Relaxed structures from a DFT study of an O vacancy holding one H in amorphous In-Ga-Zn oxide (In:Ga:Zn = 2:1:2)

They can include metastable forms and reference structures, such as a clean host or a free molecule. Learned potentials proposed many of the starting structures, and made any amorphous part.

A periodic cell (Ga14HIn28O90Zn28, charge +1), relaxed in r2SCAN:
161
Lattice="12.7405 0 0 0 12.7405 0 0 0 12.7405" pbc="T T T"
O 6.115 7.279 0.172
Ga 8.087 11.663 0.231
Ga 3.247 1.419 0.302
O 2.219 12.589 0.35
O 1.335 9.605 0.548
In 1.665 4.787 0.667
In 11.081 5.3 0.744
O 11.896 11.993 0.659
O 12.611 3.631 0.789
O 3.041 3.179 1.042
Zn 4.317 7.707 0.975
Ga 8.334 2.452 1.091
O 0.373 6.455 1.06
O 9.5 7.262 1.097
O 7.829 0.492 1.241
In 7.761 6.101 1.181
O 10.134 1.849 1.254
O 9.383 10.877 1.341
In 4.827 4.267 1.428
O 3.446 5.98 1.399
O 9.037 4.352 1.575
O 6.497 2.725 1.813
In 5.852 0.631 1.875
In 0.207 10.68 1.973
In 10.185 0.009 2.208
O 3.788 1.012 2.228
H 7.538 9.027 2.216
In 9.635 8.998 2.2
O 11.755 8.922 2.418
O 6.362 5.394 2.48
O 4.495 8.613 2.677
O 11.354 5.173 2.821
In 12.578 3.384 2.89
Zn 12.687 7.073 2.862
O 5.337 11.612 2.997
Zn 3.333 12.056 3.019
O 1.681 4.372 3.087
O 0.9 1.617 3.21
In 6.202 9.581 3.338
O 1.889 10.798 3.292
In 2.786 2.478 3.419
Ga 6.629 3.785 3.445
Ga 9.765 4.129 3.371
O 11.608 11.674 3.365
In 2.975 5.952 3.455
Zn 2.867 9.103 3.513
O 4.572 3.659 3.569
O 1.719 7.569 3.672
O 8.283 3 3.773
O 8.994 0.074 3.958
O 10.959 2.734 4.008
Zn 12.637 0.327 4.104
O 9.549 9.165 4.308
Zn 11.535 9.249 4.472
O 9.445 5.482 4.684
O 12.131 7.296 4.723
Zn 8.98 11.057 4.651
O 7.021 10.708 4.933
O 6.587 8.001 4.984
O 3.393 12.483 4.97
O 6.067 1.431 5.079
O 6.515 4.352 5.242
In 8.208 1.444 5.266
O 3.76 5.993 5.29
In 5.448 12.16 5.269
Ga 11.024 6.078 5.469
O 2.818 2.563 5.633
Zn 1.078 7.939 5.614
O 2.934 9.251 5.627
In 1.924 11.11 5.582
In 4.855 3.028 5.743
O 0.135 9.821 5.717
Zn 11.165 2.866 5.893
In 5.745 6.235 5.863
In 8.527 7.96 5.861
O 0.369 12.628 5.875
Zn 8.329 4.546 6.011
O 11.862 4.708 6.303
O 9.944 11.269 6.364
O 9.253 2.862 6.492
Zn 6.127 9.351 6.494
O 10.278 7.283 6.673
Zn 2.854 5.329 6.834
In 1.665 1.29 6.859
O 7.671 6.193 6.935
O 5.21 10.918 6.952
O 7.563 0.114 7.053
In 11.873 11.135 7.088
O 12.475 2.338 7.207
O 4.712 4.538 7.264
O 1.925 7.18 7.302
O 5.013 7.699 7.312
Ga 3.258 8.463 7.255
O 7.918 9.387 7.36
Ga 8.446 11.219 7.403
O 2.186 11.874 7.603
Ga 12.738 4.212 7.855
O 6.886 2.772 8.058
O 4.652 0.714 8.237
O 1.784 4.54 8.161
Ga 6.456 0.962 8.323
Zn 8.841 2.864 8.404
In 11.144 7.703 8.456
O 11.985 9.513 8.488
In 4.005 11.371 8.525
Ga 5.712 4.055 8.704
Zn 8.263 6.119 8.789
O 3.345 9.385 8.83
O 12.075 12.289 8.772
O 12.262 6.034 8.909
O 1.706 1.468 8.975
Ga 5.27 7.252 9.086
In 11.709 1.507 9.157
O 8.704 11.136 9.202
Zn 1.233 12.286 9.269
O 9.637 1.402 9.355
O 6.336 5.692 9.445
O 12.255 3.515 9.546
O 9.139 4.487 9.454
In 1.612 6.241 9.48
O 9.319 7.61 9.512
Zn 8.104 9.272 9.507
Zn 3.568 1.519 9.647
O 3.724 6.673 9.906
O 6.252 8.546 9.908
O 4.867 3.078 9.977
O 6.926 0.507 10.082
Ga 8.741 12.733 10.107
Zn 0.004 9.785 10.178
Zn 11.357 5.033 10.381
Zn 3.155 8.473 10.538
Zn 1.098 2.823 10.611
O 1.212 8.051 10.618
O 3.964 11.737 10.598
O 1.067 11.227 10.851
Zn 3.583 4.072 11.133
O 12.442 1.456 11.248
O 1.794 4.812 11.225
O 2.786 2.141 11.347
Ga 8.813 4.169 11.258
Zn 5.59 12.434 11.3
Zn 6.21 5.941 11.439
Zn 5.994 2.592 11.597
In 9.633 7.753 11.65
O 8.312 9.331 11.646
O 11.341 6.528 11.739
O 11.348 9.269 11.65
O 9.344 12.237 11.747
O 8.185 5.838 11.818
O 10.525 3.971 11.859
In 6.233 9.161 11.92
O 7.861 2.811 12.012
In 2.728 10.798 12.134
O 5.243 4.438 12.156
O 4.043 9.077 12.181
Zn 0.473 12.71 12.164
Zn 10.71 10.951 12.259
In 0.179 8.03 12.467
O 5.104 1.13 12.588
Zn 11.366 2.317 12.578
O 6.379 11.156 12.585

A periodic cell (Ga14HIn28O90Zn28, charge +1), relaxed in HSE06:
161
Lattice="12.7405 0 0 0 12.7405 0 0 0 12.7405" pbc="T T T"
O 6.114 7.282 0.17
Ga 8.08 11.665 0.239
Ga 3.244 1.419 0.294
O 2.232 12.583 0.329
O 1.319 9.611 0.531
O 11.903 11.968 0.643
In 1.671 4.792 0.669
In 11.098 5.281 0.736
O 12.62 3.633 0.799
O 3.05 3.195 1.015
O 0.393 6.459 1.047
Zn 4.328 7.716 0.99
Ga 8.333 2.439 1.089
O 9.457 7.297 1.103
O 7.81 0.484 1.244
In 7.766 6.097 1.179
O 10.122 1.821 1.252
In 4.822 4.272 1.439
O 3.452 5.981 1.425
O 9.373 10.877 1.352
O 9.044 4.349 1.581
O 6.51 2.715 1.821
In 5.836 0.644 1.862
In 0.2 10.673 1.964
In 10.173 0 2.216
O 3.774 1.023 2.216
In 9.634 9.007 2.213
H 7.517 9.062 2.207
O 11.746 8.929 2.43
O 6.37 5.381 2.461
O 4.495 8.654 2.677
O 11.364 5.19 2.796
In 12.588 3.402 2.893
Zn 12.677 7.075 2.857
O 5.344 11.639 2.981
Zn 3.334 12.053 3.003
O 1.694 4.365 3.087
O 0.9 1.643 3.217
In 6.199 9.61 3.323
O 1.876 10.8 3.278
O 11.618 11.701 3.334
In 2.786 2.473 3.422
Ga 6.635 3.787 3.439
Ga 9.773 4.141 3.367
In 2.954 5.956 3.463
Zn 2.856 9.107 3.517
O 4.585 3.621 3.557
O 1.715 7.566 3.671
O 8.284 3.023 3.804
O 9.006 0.088 3.976
O 10.975 2.78 4.01
Zn 12.658 0.327 4.099
O 9.535 9.169 4.307
Zn 11.526 9.23 4.484
O 9.465 5.484 4.683
O 12.135 7.29 4.734
Zn 8.962 11.066 4.667
O 6.998 10.722 4.918
O 3.397 12.453 4.949
O 6.595 8.01 4.987
O 6.068 1.431 5.135
O 6.498 4.372 5.229
In 8.199 1.449 5.272
O 3.784 5.954 5.269
In 5.435 12.167 5.265
Ga 11.021 6.091 5.489
O 2.831 2.524 5.624
Zn 1.079 7.955 5.616
O 2.912 9.254 5.633
In 1.925 11.115 5.582
In 4.848 3.045 5.724
O 0.128 9.836 5.718
In 5.753 6.252 5.85
Zn 11.145 2.893 5.905
In 8.52 7.974 5.872
O 0.384 12.629 5.87
Zn 8.32 4.545 5.98
O 11.839 4.725 6.343
O 9.951 11.253 6.371
O 9.237 2.859 6.497
Zn 6.129 9.37 6.485
O 10.276 7.312 6.67
In 1.651 1.294 6.857
Zn 2.877 5.359 6.856
O 7.674 6.197 6.927
O 5.196 10.926 6.939
O 7.588 0.114 7.072
In 11.873 11.129 7.089
O 12.475 2.346 7.206
O 4.712 4.516 7.263
O 1.937 7.181 7.292
O 5.006 7.692 7.302
Ga 3.258 8.469 7.256
O 7.914 9.401 7.355
Ga 8.464 11.223 7.419
O 2.201 11.88 7.591
Ga 0.004 4.207 7.862
O 6.892 2.767 8.093
O 1.776 4.563 8.167
O 4.669 0.7 8.255
Ga 6.467 0.956 8.328
Zn 8.843 2.852 8.418
In 11.137 7.705 8.457
O 11.976 9.509 8.489
In 4.007 11.373 8.519
Ga 5.707 4.048 8.705
O 12.087 12.308 8.74
Zn 8.26 6.105 8.787
O 3.354 9.391 8.821
O 12.261 6.055 8.933
O 1.713 1.472 8.958
Ga 5.268 7.246 9.073
In 11.712 1.508 9.159
O 8.726 11.127 9.208
Zn 1.236 12.286 9.25
O 9.651 1.388 9.361
O 6.327 5.687 9.442
O 12.251 3.514 9.543
O 9.142 4.481 9.472
In 1.606 6.233 9.497
O 9.327 7.595 9.516
Zn 8.107 9.263 9.515
Zn 3.57 1.535 9.631
O 3.716 6.678 9.88
O 6.243 8.532 9.908
O 4.868 3.083 9.986
O 6.937 0.484 10.08
Ga 8.746 12.722 10.11
Zn 0.01 9.766 10.178
Zn 11.337 5.031 10.373
Zn 3.162 8.469 10.527
Zn 1.094 2.818 10.614
O 1.215 8.038 10.625
O 3.969 11.713 10.588
O 1.076 11.219 10.829
O 12.443 1.45 11.245
Zn 3.582 4.05 11.163
O 1.799 4.813 11.237
O 2.783 2.135 11.341
Ga 8.817 4.166 11.274
Zn 5.589 12.417 11.297
Zn 6.209 5.935 11.443
Zn 5.991 2.596 11.611
O 8.305 9.299 11.63
In 9.633 7.748 11.657
O 11.352 9.251 11.654
O 9.332 12.216 11.749
O 8.18 5.825 11.832
O 11.321 6.518 11.764
O 10.528 3.963 11.866
In 6.231 9.149 11.911
O 7.863 2.811 12.019
In 2.724 10.796 12.12
O 5.245 4.436 12.175
O 4.038 9.083 12.175
Zn 0.475 12.69 12.152
Zn 10.702 10.936 12.264
In 0.183 8.026 12.463
O 5.101 1.122 12.584
Zn 11.369 2.309 12.586
O 6.391 11.133 12.566

A periodic cell (Ga14HIn28O90Zn28, charge -1), relaxed in r2SCAN:
161
Lattice="12.7405 0 0 0 12.7405 0 0 0 12.7405" pbc="T T T"
O 6.02 7.301 0.216
Ga 8.107 11.136 0.202
Ga 3.329 1.406 0.29
O 2.265 12.589 0.363
O 1.168 9.608 0.499
In 1.689 4.752 0.643
O 10.636 7.378 0.621
O 11.923 12.086 0.667
In 11.166 5.329 0.846
O 12.628 3.588 0.901
O 0.401 6.404 0.93
O 3.092 3.177 0.989
Zn 4.232 7.713 0.994
Ga 8.453 2.759 1.133
O 10.029 1.799 1.196
O 9.581 10.545 1.302
In 4.864 4.259 1.42
O 3.454 5.948 1.385
O 7.88 12.613 1.396
In 7.826 6.536 1.517
O 9.184 4.474 1.694
In 5.971 0.481 1.788
O 6.712 2.563 1.847
H 7.193 9.498 1.897
In 0.093 10.669 1.985
In 9.938 12.64 2.142
O 3.881 1.019 2.179
In 9.691 8.612 2.176
O 6.429 5.276 2.395
O 11.804 8.893 2.598
O 4.415 8.508 2.757
O 11.5 5.257 2.938
Zn 12.648 7.059 2.902
Zn 3.258 12.099 2.945
In 12.68 3.433 3.019
O 5.208 11.6 3.027
O 1.81 4.34 3.1
O 0.949 1.627 3.321
In 6.142 9.627 3.276
O 1.844 10.816 3.254
O 11.503 11.728 3.323
In 2.869 2.421 3.447
Ga 6.682 3.734 3.446
In 2.997 6.013 3.433
O 4.692 3.536 3.523
Ga 9.856 4.219 3.484
Zn 2.781 9.117 3.502
O 1.669 7.544 3.683
O 8.359 3.087 3.909
O 10.998 2.76 4.012
O 9.006 0.09 4.059
Zn 12.539 0.344 4.077
O 9.53 9.138 4.352
Zn 11.503 9.258 4.535
Zn 8.963 11.025 4.648
O 9.528 5.531 4.81
O 12.114 7.333 4.868
O 6.974 10.76 4.896
O 3.315 12.589 4.922
O 6.644 8.018 4.959
O 6.084 1.457 5.191
O 6.53 4.396 5.23
O 3.831 5.88 5.242
In 5.378 12.205 5.216
In 8.228 1.461 5.343
In 1.911 11.142 5.542
O 2.92 9.271 5.604
O 2.865 2.611 5.654
Ga 11.097 6.092 5.684
Zn 1.056 7.948 5.676
O 0.16 9.853 5.712
In 4.889 3.104 5.757
O 0.347 12.635 5.849
Zn 11.178 2.833 5.91
In 5.778 6.285 5.851
In 8.606 7.934 5.908
Zn 8.334 4.536 6.026
O 12.033 4.622 6.167
Zn 6.17 9.427 6.37
O 9.962 11.29 6.384
O 9.301 2.883 6.584
In 1.689 1.283 6.809
Zn 2.907 5.323 6.826
O 7.657 6.197 6.949
O 10.259 7.175 6.933
O 5.13 10.914 6.868
O 7.619 0.172 7.122
In 11.89 11.103 7.101
O 12.5 2.289 7.203
Ga 3.303 8.49 7.227
O 4.785 4.596 7.303
O 2.024 7.156 7.261
O 5.046 7.72 7.317
O 7.909 9.455 7.31
Ga 8.48 11.273 7.428
O 2.212 11.905 7.568
Ga 0.102 4.184 7.791
O 6.954 2.835 8.118
O 1.899 4.454 8.153
O 4.713 0.702 8.251
Ga 6.502 1.026 8.363
O 12.014 9.444 8.438
Zn 8.896 2.904 8.513
In 4.022 11.371 8.512
O 12.422 5.94 8.6
Ga 5.756 4.106 8.753
Zn 8.274 6.175 8.78
In 11.169 7.629 8.767
O 3.313 9.407 8.806
O 12.094 12.265 8.787
O 1.739 1.479 8.948
Ga 5.272 7.244 9.099
In 11.727 1.486 9.166
O 8.569 11.179 9.246
Zn 1.275 12.312 9.245
O 9.656 1.395 9.437
In 1.626 6.209 9.446
Zn 7.941 9.329 9.403
O 12.275 3.49 9.494
O 9.195 4.579 9.521
O 6.372 5.728 9.538
O 9.11 7.767 9.496
Zn 3.601 1.508 9.631
O 3.715 6.679 9.887
O 6.161 8.622 9.906
O 4.911 3.061 9.971
Zn 0.003 9.861 10.117
Ga 8.722 0.008 10.221
O 6.937 0.642 10.159
Zn 11.37 5.007 10.217
Zn 3.084 8.469 10.503
Zn 1.136 2.821 10.581
O 1.185 8.028 10.59
O 3.942 11.735 10.58
O 11.333 6.819 10.833
O 1.073 11.284 10.832
Zn 3.63 4.021 11.153
O 1.826 4.744 11.194
O 12.451 1.511 11.274
O 2.823 2.089 11.332
Zn 5.588 12.415 11.272
Ga 8.897 4.401 11.36
O 11.323 9.409 11.463
Zn 6.12 2.563 11.556
Zn 6.307 5.927 11.591
In 9.613 7.865 11.575
O 9.279 12.127 11.815
O 10.636 4.144 11.914
In 6.082 9.139 11.931
O 8.194 9.382 11.877
O 8.262 6.024 12.007
O 7.949 3.001 12.051
In 2.655 10.773 12.144
Zn 0.509 0.024 12.185
O 5.297 4.391 12.152
O 3.912 9.047 12.194
Zn 10.789 11 12.3
In 12.707 8.018 12.383
O 6.262 11.115 12.528
O 5.191 1.137 12.569
Zn 11.375 2.353 12.642

A periodic cell (Ga14HIn28O90Zn28, charge -1), relaxed in HSE06:
161
Lattice="12.7405 0 0 0 12.7405 0 0 0 12.7405" pbc="T T T"
O 6.003 7.308 0.218
Ga 8.098 11.107 0.207
Ga 3.332 1.408 0.286
O 2.292 12.573 0.353
O 1.165 9.603 0.485
In 1.676 4.76 0.634
O 10.631 7.371 0.627
O 11.955 12.054 0.643
O 3.114 3.227 0.895
O 12.63 3.594 0.906
In 11.165 5.336 0.859
O 0.4 6.402 0.912
Zn 4.221 7.74 1.008
Ga 8.482 2.763 1.135
O 10.028 1.762 1.188
O 9.582 10.535 1.311
In 4.832 4.308 1.44
O 3.436 5.974 1.433
O 7.86 12.556 1.422
In 7.803 6.569 1.512
O 9.215 4.452 1.712
In 5.976 0.512 1.779
O 6.768 2.532 1.876
H 7.214 9.49 1.881
In 0.091 10.661 1.973
O 3.856 1.055 2.163
In 9.697 8.612 2.176
In 9.905 12.625 2.154
O 6.447 5.257 2.368
O 11.803 8.895 2.603
O 4.418 8.619 2.724
O 11.529 5.261 2.937
Zn 12.641 7.064 2.91
Zn 3.252 12.102 2.91
In 12.683 3.422 3.005
O 5.216 11.661 3
O 1.825 4.29 3.095
In 6.138 9.706 3.218
O 1.831 10.819 3.241
O 0.946 1.627 3.323
O 11.497 11.745 3.286
Ga 6.688 3.731 3.435
In 2.867 2.386 3.489
O 4.695 3.512 3.502
Ga 9.872 4.228 3.495
In 2.946 5.972 3.469
Zn 2.772 9.114 3.517
O 1.672 7.532 3.688
O 11.014 2.787 4.023
O 8.359 3.122 3.965
O 9.006 0.099 4.079
Zn 12.536 0.337 4.073
O 9.523 9.133 4.352
Zn 11.496 9.252 4.538
Zn 8.951 11.025 4.66
O 9.546 5.54 4.812
O 12.119 7.339 4.884
O 6.946 10.776 4.86
O 3.317 12.573 4.882
O 6.654 8.015 4.965
O 6.081 1.463 5.228
O 6.504 4.415 5.212
O 3.848 5.848 5.236
In 5.363 12.223 5.205
In 8.22 1.464 5.352
In 1.907 11.158 5.531
O 2.893 9.283 5.61
O 2.884 2.571 5.661
In 4.888 3.122 5.747
Ga 11.096 6.108 5.7
Zn 1.052 7.973 5.688
O 0.151 9.877 5.714
In 5.786 6.3 5.841
O 0.356 12.643 5.845
Zn 11.162 2.861 5.929
In 8.599 7.934 5.908
Zn 8.324 4.529 5.989
O 12.013 4.64 6.204
Zn 6.175 9.448 6.328
O 9.97 11.28 6.39
O 9.286 2.877 6.596
In 1.662 1.293 6.818
O 5.119 10.922 6.84
Zn 2.932 5.356 6.864
O 7.66 6.191 6.943
O 10.254 7.198 6.936
O 7.637 0.172 7.131
In 11.888 11.097 7.108
O 12.497 2.3 7.211
Ga 3.303 8.496 7.224
O 4.783 4.569 7.312
O 2.029 7.165 7.253
O 5.033 7.706 7.308
O 7.905 9.472 7.287
Ga 8.498 11.28 7.438
O 2.228 11.922 7.548
Ga 0.099 4.194 7.808
O 6.954 2.829 8.15
O 1.889 4.473 8.162
O 4.731 0.693 8.254
Ga 6.512 1.02 8.367
O 11.997 9.445 8.448
Zn 8.894 2.892 8.53
In 4.027 11.379 8.49
O 12.424 5.95 8.624
Ga 5.745 4.092 8.768
Zn 8.269 6.161 8.78
In 11.164 7.63 8.772
O 3.324 9.421 8.789
O 12.11 12.285 8.758
O 1.748 1.483 8.937
Ga 5.269 7.235 9.086
In 11.726 1.487 9.172
O 8.588 11.159 9.247
Zn 1.283 12.312 9.226
O 9.665 1.373 9.442
Zn 7.938 9.308 9.364
O 12.264 3.488 9.496
O 9.192 4.572 9.541
O 6.359 5.721 9.537
In 1.623 6.193 9.473
O 9.11 7.756 9.5
Zn 3.611 1.508 9.618
O 3.704 6.692 9.862
O 6.166 8.603 9.899
O 4.918 3.056 10
Zn 0.002 9.846 10.128
O 6.948 0.611 10.15
Zn 11.357 5.007 10.221
Ga 8.725 12.728 10.223
Zn 3.079 8.473 10.479
Zn 1.139 2.811 10.57
O 1.184 8.013 10.594
O 3.948 11.728 10.555
O 11.32 6.824 10.832
O 1.09 11.274 10.81
Zn 3.627 3.964 11.222
O 1.831 4.734 11.201
O 12.454 1.505 11.27
O 2.815 2.051 11.323
Zn 5.587 12.407 11.269
Ga 8.901 4.411 11.379
O 11.327 9.398 11.474
Zn 6.125 2.578 11.591
Zn 6.304 5.926 11.596
In 9.618 7.863 11.579
O 9.26 12.101 11.818
O 10.637 4.157 11.933
In 6.08 9.125 11.912
O 8.19 9.343 11.921
O 8.255 6.025 12.021
O 7.962 3.007 12.066
In 2.657 10.77 12.128
Zn 0.525 0.009 12.17
O 5.308 4.396 12.184
O 3.908 9.056 12.172
Zn 10.777 10.989 12.314
In 12.709 8.018 12.381
O 6.267 11.087 12.497
O 5.198 1.132 12.575
Zn 11.381 2.354 12.645

A periodic cell (Ga14HIn28O90Zn28, charge +1), relaxed in r2SCAN:
161
Lattice="12.7405 0 0 0 12.7405 0 0 0 12.7405" pbc="T T T"
O 6.146 7.347 0.152
Ga 3.243 1.447 0.325
Ga 8.066 11.782 0.382
O 2.238 12.603 0.354
O 1.294 9.621 0.568
In 1.658 4.814 0.685
O 11.944 12.046 0.745
O 12.609 3.656 0.822
In 11.087 5.33 0.78
O 3.044 3.221 1.041
O 9.54 7.289 1.048
Zn 4.349 7.726 1.025
Ga 8.333 2.511 1.133
O 0.363 6.482 1.096
In 7.776 6.166 1.207
O 7.793 0.593 1.299
O 10.127 1.848 1.254
In 4.82 4.315 1.449
O 3.44 6.017 1.424
O 9.413 10.942 1.377
O 9.026 4.379 1.595
O 6.468 2.794 1.819
In 5.816 0.729 1.955
In 0.197 10.653 2.05
In 10.248 0.062 2.302
O 3.739 1.049 2.253
In 9.413 9.011 2.292
O 6.366 5.441 2.491
O 11.649 8.954 2.45
O 4.588 8.689 2.669
In 12.572 3.413 2.928
O 11.332 5.17 2.861
Zn 12.683 7.18 2.863
O 5.367 11.669 2.977
Zn 3.353 12.056 3.026
O 1.678 4.398 3.104
In 6.462 9.547 3.131
O 0.899 1.654 3.241
O 1.914 10.792 3.316
Ga 9.754 4.123 3.392
O 11.641 11.695 3.439
In 2.78 2.516 3.452
Ga 6.63 3.827 3.456
In 2.945 5.993 3.477
O 4.574 3.683 3.593
Zn 2.983 9.13 3.553
O 1.737 7.648 3.665
O 8.272 2.983 3.751
O 8.99 0.059 3.986
O 10.943 2.708 4.012
Zn 12.686 0.348 4.148
O 9.581 9.157 4.427
Zn 11.535 9.242 4.492
O 9.44 5.464 4.715
O 12.16 7.281 4.742
Zn 8.981 11.042 4.696
O 7.018 10.676 4.909
O 6.614 7.937 4.976
O 3.401 12.474 4.987
O 6.063 1.409 5.064
In 5.457 12.114 5.226
In 8.196 1.438 5.277
O 6.53 4.336 5.261
O 3.745 5.998 5.307
Ga 11.056 6.043 5.457
Zn 1.098 7.951 5.621
In 1.935 11.102 5.601
O 2.822 2.567 5.663
O 2.954 9.247 5.651
O 0.142 9.815 5.743
In 4.869 3.006 5.752
In 8.541 7.877 5.847
Zn 11.164 2.827 5.901
In 5.741 6.217 5.871
O 0.389 12.618 5.914
Zn 8.337 4.524 6.054
O 11.903 4.664 6.274
Zn 6.127 9.348 6.352
O 9.931 11.331 6.413
O 9.255 2.836 6.515
O 10.281 7.194 6.697
Zn 2.85 5.301 6.839
In 1.687 1.277 6.887
O 7.666 6.153 6.971
O 5.262 10.906 6.964
O 7.559 0.121 7.078
In 11.864 11.129 7.097
O 12.469 2.304 7.225
O 4.713 4.519 7.271
O 1.925 7.173 7.321
O 5.018 7.673 7.323
Ga 3.274 8.443 7.269
O 7.917 9.356 7.296
Ga 8.408 11.209 7.404
O 2.215 11.859 7.628
Ga 0.001 4.179 7.854
O 6.882 2.76 8.071
O 1.784 4.519 8.172
O 4.641 0.706 8.273
Ga 6.444 0.953 8.341
Zn 8.838 2.798 8.434
In 11.164 7.671 8.445
O 11.925 9.51 8.513
In 4.041 11.35 8.533
Ga 5.711 4.045 8.717
Zn 8.275 6.052 8.801
O 3.37 9.368 8.841
O 12.09 12.255 8.802
O 12.261 5.995 8.905
O 1.705 1.453 8.999
Ga 5.246 7.219 9.091
In 11.712 1.472 9.18
O 8.584 11.051 9.214
Zn 8.015 9.114 9.281
Zn 1.254 12.262 9.282
O 9.636 1.329 9.39
O 9.134 4.432 9.473
O 6.332 5.679 9.462
In 1.603 6.233 9.479
O 9.323 7.572 9.518
O 12.255 3.484 9.551
Zn 3.568 1.538 9.665
O 3.706 6.66 9.928
O 6.245 8.496 9.939
O 4.865 3.088 10.005
O 6.92 0.508 10.103
Ga 8.705 12.663 10.104
Zn 12.684 9.821 10.196
Zn 11.399 4.997 10.407
Zn 3.116 8.47 10.538
Zn 1.098 2.817 10.625
O 1.181 8.059 10.607
O 4.003 11.668 10.626
O 1.049 11.228 10.879
Zn 3.578 4.098 11.153
O 1.777 4.819 11.239
O 12.434 1.457 11.277
Ga 8.816 4.177 11.283
Zn 5.579 12.466 11.337
O 2.785 2.153 11.363
H 8.699 10.16 11.407
Zn 6.224 5.97 11.452
Zn 5.985 2.628 11.641
In 9.697 7.686 11.631
O 8.303 9.28 11.559
O 11.417 6.507 11.729
O 11.305 9.276 11.683
O 9.255 11.991 11.713
O 8.204 5.868 11.821
O 10.526 3.993 11.893
In 6.127 9.22 11.899
O 7.856 2.834 12.045
O 5.238 4.482 12.172
O 3.992 9.065 12.195
In 2.708 10.799 12.158
Zn 0.49 12.731 12.197
Zn 10.777 10.952 12.443
In 0.182 8.039 12.469
O 5.102 1.153 12.623
Zn 11.379 2.342 12.61
O 6.436 11.16 12.571

A periodic cell (Ga14HIn28O90Zn28, charge +1), relaxed in HSE06:
161
Lattice="12.7405 0 0 0 12.7405 0 0 0 12.7405" pbc="T T T"
O 6.143 7.347 0.153
Ga 3.24 1.446 0.311
O 2.254 12.595 0.329
Ga 8.062 11.773 0.38
O 1.278 9.625 0.549
In 1.665 4.817 0.689
O 11.956 12.022 0.726
O 12.62 3.655 0.826
In 11.105 5.31 0.769
O 3.056 3.236 1.006
Zn 4.359 7.729 1.044
Ga 8.336 2.498 1.127
O 0.382 6.484 1.084
O 9.487 7.327 1.057
In 7.778 6.153 1.204
O 7.779 0.583 1.287
O 10.119 1.822 1.256
O 9.411 10.949 1.383
In 4.817 4.313 1.461
O 3.45 6.014 1.455
O 9.029 4.37 1.601
O 6.484 2.78 1.826
In 5.803 0.737 1.924
In 0.186 10.642 2.04
O 3.728 1.06 2.233
In 10.233 0.05 2.307
In 9.38 9.027 2.304
O 6.374 5.423 2.473
O 11.636 8.957 2.457
O 4.588 8.737 2.664
O 11.341 5.184 2.829
In 12.581 3.424 2.924
Zn 12.665 7.177 2.859
O 5.375 11.704 2.959
Zn 3.353 12.054 3.004
O 1.691 4.382 3.102
In 6.46 9.589 3.101
O 0.899 1.674 3.244
O 1.9 10.793 3.298
Ga 9.764 4.136 3.39
O 11.648 11.719 3.407
In 2.78 2.502 3.456
Ga 6.637 3.824 3.452
In 2.921 5.986 3.487
O 4.586 3.637 3.581
Zn 2.965 9.129 3.55
O 1.732 7.636 3.663
O 8.275 3.007 3.789
O 9.005 0.077 4.007
O 10.963 2.756 4.018
Zn 12.705 0.344 4.138
O 9.566 9.158 4.428
Zn 11.523 9.225 4.495
O 9.464 5.468 4.716
Zn 8.961 11.05 4.708
O 12.161 7.275 4.752
O 6.994 10.693 4.891
O 6.625 7.937 4.992
O 3.402 12.447 4.957
O 6.064 1.411 5.134
O 6.512 4.355 5.25
In 5.444 12.125 5.216
In 8.188 1.442 5.288
O 3.769 5.951 5.286
Ga 11.05 6.061 5.488
Zn 1.095 7.968 5.622
In 1.938 11.105 5.596
O 2.834 2.526 5.653
In 4.86 3.025 5.737
O 2.928 9.246 5.654
O 0.133 9.832 5.737
Zn 11.145 2.861 5.916
In 5.749 6.231 5.866
In 8.535 7.895 5.863
O 0.404 12.618 5.906
Zn 8.328 4.526 6.025
O 11.879 4.686 6.32
Zn 6.133 9.371 6.336
O 9.941 11.309 6.416
O 9.24 2.835 6.522
O 10.278 7.23 6.705
In 1.669 1.28 6.882
Zn 2.872 5.336 6.866
O 5.234 10.912 6.94
O 7.674 6.153 6.97
O 7.588 0.121 7.101
In 11.867 11.122 7.096
O 12.47 2.314 7.225
O 4.713 4.498 7.275
O 1.937 7.174 7.311
O 5.005 7.661 7.319
Ga 3.273 8.448 7.269
O 7.91 9.374 7.299
Ga 8.433 11.214 7.421
O 2.231 11.866 7.612
Ga 0.007 4.177 7.865
O 6.892 2.757 8.112
O 1.777 4.542 8.182
O 4.664 0.69 8.296
Ga 6.458 0.949 8.348
Zn 8.845 2.795 8.449
In 11.154 7.677 8.459
O 11.929 9.504 8.511
In 4.043 11.352 8.524
Ga 5.709 4.04 8.721
Zn 8.273 6.044 8.806
O 3.374 9.375 8.831
O 12.102 12.274 8.766
O 12.259 6.02 8.932
O 1.711 1.458 8.98
Ga 5.244 7.215 9.083
In 11.719 1.474 9.181
O 8.612 11.046 9.221
Zn 8.013 9.115 9.287
Zn 1.258 12.262 9.259
O 9.653 1.321 9.398
O 12.251 3.484 9.55
O 9.146 4.435 9.493
O 6.324 5.677 9.462
In 1.597 6.226 9.499
O 9.325 7.568 9.532
Zn 3.569 1.559 9.643
O 3.698 6.667 9.909
O 6.239 8.487 9.942
O 4.865 3.095 10.013
O 6.935 0.488 10.103
Ga 8.716 12.658 10.109
Zn 12.695 9.799 10.197
Zn 11.373 4.997 10.398
Zn 3.121 8.468 10.527
Zn 1.093 2.815 10.629
O 1.183 8.046 10.618
O 4.013 11.636 10.615
O 1.062 11.22 10.854
Zn 3.578 4.074 11.187
O 12.436 1.451 11.272
Ga 8.821 4.177 11.3
O 1.783 4.822 11.254
Zn 5.581 12.446 11.329
O 2.78 2.146 11.353
H 8.684 10.154 11.406
Zn 6.221 5.963 11.458
Zn 5.986 2.631 11.649
In 9.692 7.692 11.648
O 8.297 9.273 11.554
O 11.309 9.26 11.685
O 9.248 11.974 11.714
O 8.2 5.857 11.835
O 11.39 6.501 11.756
O 10.529 3.984 11.901
In 6.118 9.206 11.896
O 7.86 2.835 12.048
In 2.704 10.795 12.143
O 5.243 4.478 12.192
O 3.987 9.069 12.191
Zn 0.494 12.71 12.183
Zn 10.77 10.941 12.444
In 0.182 8.034 12.469
O 5.098 1.146 12.609
Zn 11.383 2.332 12.617
O 6.443 11.137 12.558
